Relaxed structures: P63/mmc Mg(10-11) on R-3m CaGa2As2(10-14)

6 cells of Mg(10-11) on 3 of CaGa2As2(10-14), with [1-210] along [20-2-1]; the film is strained by +1.1% and +0.6% in the plane and −0.6% along its normal. The learned potential PET-MAD placed the film on the substrate, for up to three pairs of terminations. DFT then relaxed up to 6 Å on each side of the interface, with the rest of the substrate held and the rest of the film rigid, and the same atoms of each slab alone.

The interface (As48Ca24Ga48Mg60), relaxed in r2SCAN+rVV10:
180
Lattice="0 9.4823 0 -11.9283 0 0 0 0 48" pbc="T T F"
Ga -9.941 3.596 7.119
Ga -5.965 3.596 7.119
Ga -1.989 3.596 7.119
As -7.953 5.048 7.101
As -3.977 5.048 7.101
As -0.001 5.048 7.101
As -7.954 9.4 7.22
As -3.978 9.4 7.22
As -0.002 9.4 7.22
Ca -9.944 7.285 7.26
Ca -5.968 7.285 7.26
Ca -1.992 7.285 7.26
Ga -9.941 1.243 7.786
Ga -5.965 1.243 7.786
Ga -1.989 1.243 7.786
Ga -11.926 5.274 9.677
Ga -7.949 5.274 9.677
Ga -3.973 5.274 9.677
As -9.938 6.713 10.173
As -5.962 6.713 10.173
As -1.986 6.713 10.173
Ca -7.952 8.961 10.211
Ca -3.976 8.961 10.211
Ca 0 8.961 10.211
As -9.939 1.693 10.323
As -5.963 1.693 10.323
As -1.987 1.693 10.323
Ga -7.951 3.135 10.834
Ga -3.975 3.135 10.834
Ga 0.001 3.135 10.834
Ga -9.94 6.947 12.665
Ga -5.964 6.947 12.665
Ga -1.988 6.947 12.665
As -7.952 8.395 13.176
As -3.976 8.395 13.176
As 0 8.395 13.176
Ca -9.94 1.146 13.252
Ca -5.964 1.146 13.252
Ca -1.988 1.146 13.252
As -7.952 3.379 13.328
As -3.976 3.379 13.328
As 0 3.379 13.328
Ga -9.94 4.827 13.838
Ga -5.964 4.827 13.838
Ga -1.988 4.827 13.838
Ga -7.952 8.614 15.678
Ga -3.976 8.614 15.678
Ga 0 8.614 15.678
As -9.94 0.58 16.189
As -5.964 0.58 16.189
As -1.988 0.58 16.189
Ca -7.952 2.813 16.265
Ca -3.976 2.813 16.265
Ca 0 2.813 16.265
As -9.94 5.047 16.34
As -5.964 5.047 16.34
As -1.988 5.047 16.34
Ga -7.952 6.494 16.851
Ga -3.976 6.494 16.851
Ga 0 6.494 16.851
Ga -9.94 0.799 18.691
Ga -5.964 0.799 18.691
Ga -1.988 0.799 18.691
As -7.952 2.247 19.201
As -3.976 2.247 19.201
As 0 2.247 19.201
Ca -9.94 4.481 19.277
Ca -5.964 4.481 19.277
Ca -1.988 4.481 19.277
As -7.952 6.714 19.353
As -3.976 6.714 19.353
As 0 6.714 19.353
Ga -9.94 8.162 19.864
Ga -5.964 8.162 19.864
Ga -1.988 8.162 19.864
Ga -7.952 2.467 21.704
Ga -3.976 2.467 21.704
Ga 0 2.467 21.704
As -9.94 3.914 22.214
As -5.964 3.914 22.214
As -1.988 3.914 22.214
Ca -7.952 6.148 22.29
Ca -3.976 6.148 22.29
Ca 0 6.148 22.29
As -9.94 8.381 22.366
As -5.964 8.381 22.366
As -1.988 8.381 22.366
Ga -7.952 0.346 22.877
Ga -3.976 0.346 22.877
Ga 0 0.346 22.877
Ga -9.954 4.133 24.743
Ga -5.965 4.143 24.717
Ga -1.982 4.147 24.721
As -7.955 5.597 25.148
As -3.972 5.601 25.192
As -3.974 0.582 25.343
As -0.013 5.598 25.264
Ca -9.948 7.813 25.305
Ca -5.969 7.802 25.302
As -7.952 0.579 25.353
As -0.005 0.566 25.401
Ca -1.988 7.8 25.369
Ga -5.969 2.017 25.912
Ga -1.984 2.024 25.907
Ga -9.939 2.007 25.961
Ga -7.941 5.859 27.618
Ga -4.008 5.885 27.682
Ga -0.007 5.855 27.809
Ca -4.003 0.085 28.158
As -9.912 7.298 28.247
Ca -7.924 9.474 28.182
As -5.979 7.299 28.288
Ca -11.924 0.053 28.357
As -1.97 2.301 28.425
As -5.97 2.235 28.456
As -9.882 2.265 28.511
As -2.058 7.293 28.49
Ga -4.012 3.743 28.872
Ga -7.87 3.794 28.91
Ga -11.895 3.753 29.11
Mg -9.322 7.161 30.848
Mg -3.194 5.37 30.933
Mg -9.354 0.875 31.039
Mg -3.151 2.169 31.017
Mg -5.968 7.098 31.017
Mg -2.973 8.439 31.014
Mg -9.308 4.003 31.149
Mg -5.946 0.765 31.18
Mg -6.043 3.884 31.195
Mg -0.083 5.471 31.408
Mg -0.086 2.325 31.544
Mg -11.903 8.651 31.695
Mg -7.816 8.66 33.198
Mg -7.818 2.356 33.34
Mg -7.796 5.558 33.312
Mg -1.939 0.721 33.429
Mg -1.949 3.868 33.399
Mg -1.905 6.981 33.418
Mg -4.719 2.332 33.686
Mg -4.719 5.518 33.657
Mg -4.696 8.62 33.655
Mg -10.6 3.897 33.844
Mg -10.551 7.006 33.765
Mg -10.567 0.782 33.858
Mg -6.528 0.743 35.761
Mg -0.564 2.323 35.761
Mg -6.528 3.904 35.761
Mg -0.564 5.484 35.761
Mg -6.528 7.064 35.761
Mg -0.564 8.645 35.761
Mg -3.335 0.743 36.161
Mg -9.299 2.323 36.161
Mg -3.335 3.904 36.161
Mg -9.299 5.484 36.161
Mg -3.335 7.064 36.161
Mg -9.299 8.645 36.161
Mg -11.164 0.744 38.148
Mg -5.2 2.324 38.148
Mg -11.164 3.904 38.148
Mg -5.2 5.485 38.148
Mg -11.164 7.065 38.148
Mg -5.2 8.645 38.148
Mg -7.974 0.746 38.577
Mg -2.01 2.326 38.577
Mg -7.974 3.906 38.577
Mg -2.01 5.487 38.577
Mg -7.974 7.067 38.577
Mg -2.01 8.648 38.577
Mg -3.885 0.744 40.592
Mg -9.849 2.325 40.592
Mg -3.885 3.905 40.592
Mg -9.849 5.486 40.592
Mg -3.885 7.066 40.592
Mg -9.849 8.646 40.592
Mg -0.654 0.746 40.942
Mg -6.618 2.326 40.942
Mg -0.654 3.906 40.942
Mg -6.618 5.487 40.942
Mg -0.654 7.067 40.942
Mg -6.618 8.648 40.942

The strained slab of P63/mmc Mg(10-11) alone (Mg60), relaxed in r2SCAN+rVV10:
60
Lattice="0 9.4823 0 -11.9283 0 0 0 0 23.04" pbc="T T F"
Mg -9.196 0.73 6.539
Mg -3.232 2.311 6.539
Mg -9.196 3.891 6.539
Mg -3.232 5.471 6.539
Mg -9.196 7.052 6.539
Mg -3.232 8.632 6.539
Mg -5.966 0.732 6.89
Mg -0.001 2.312 6.89
Mg -5.966 3.892 6.89
Mg -0.001 5.473 6.89
Mg -5.966 7.053 6.89
Mg -0.001 8.633 6.89
Mg -1.879 0.73 8.905
Mg -7.844 2.31 8.905
Mg -1.879 3.891 8.905
Mg -7.844 5.471 8.905
Mg -1.879 7.051 8.905
Mg -7.844 8.632 8.905
Mg -10.616 0.729 9.332
Mg -4.652 2.31 9.332
Mg -10.616 3.89 9.332
Mg -4.652 5.47 9.332
Mg -10.616 7.051 9.332
Mg -4.652 8.631 9.332
Mg -6.521 0.728 11.32
Mg -0.557 2.308 11.32
Mg -6.521 3.888 11.32
Mg -0.557 5.469 11.32
Mg -6.521 7.049 11.32
Mg -0.557 8.63 11.32
Mg -3.327 0.728 11.72
Mg -9.292 2.308 11.72
Mg -3.327 3.888 11.72
Mg -9.292 5.469 11.72
Mg -3.327 7.049 11.72
Mg -9.292 8.63 11.72
Mg -11.156 0.728 13.708
Mg -5.192 2.309 13.708
Mg -11.156 3.889 13.708
Mg -5.192 5.469 13.708
Mg -11.156 7.05 13.708
Mg -5.192 8.63 13.708
Mg -7.966 0.73 14.137
Mg -2.002 2.311 14.137
Mg -7.966 3.891 14.137
Mg -2.002 5.472 14.137
Mg -7.966 7.052 14.137
Mg -2.002 8.632 14.137
Mg -3.878 0.729 16.152
Mg -9.842 2.309 16.152
Mg -3.878 3.89 16.152
Mg -9.842 5.47 16.152
Mg -3.878 7.051 16.152
Mg -9.842 8.631 16.152
Mg -0.646 0.73 16.501
Mg -6.61 2.311 16.501
Mg -0.646 3.891 16.501
Mg -6.61 5.471 16.501
Mg -0.646 7.052 16.501
Mg -6.61 8.632 16.501
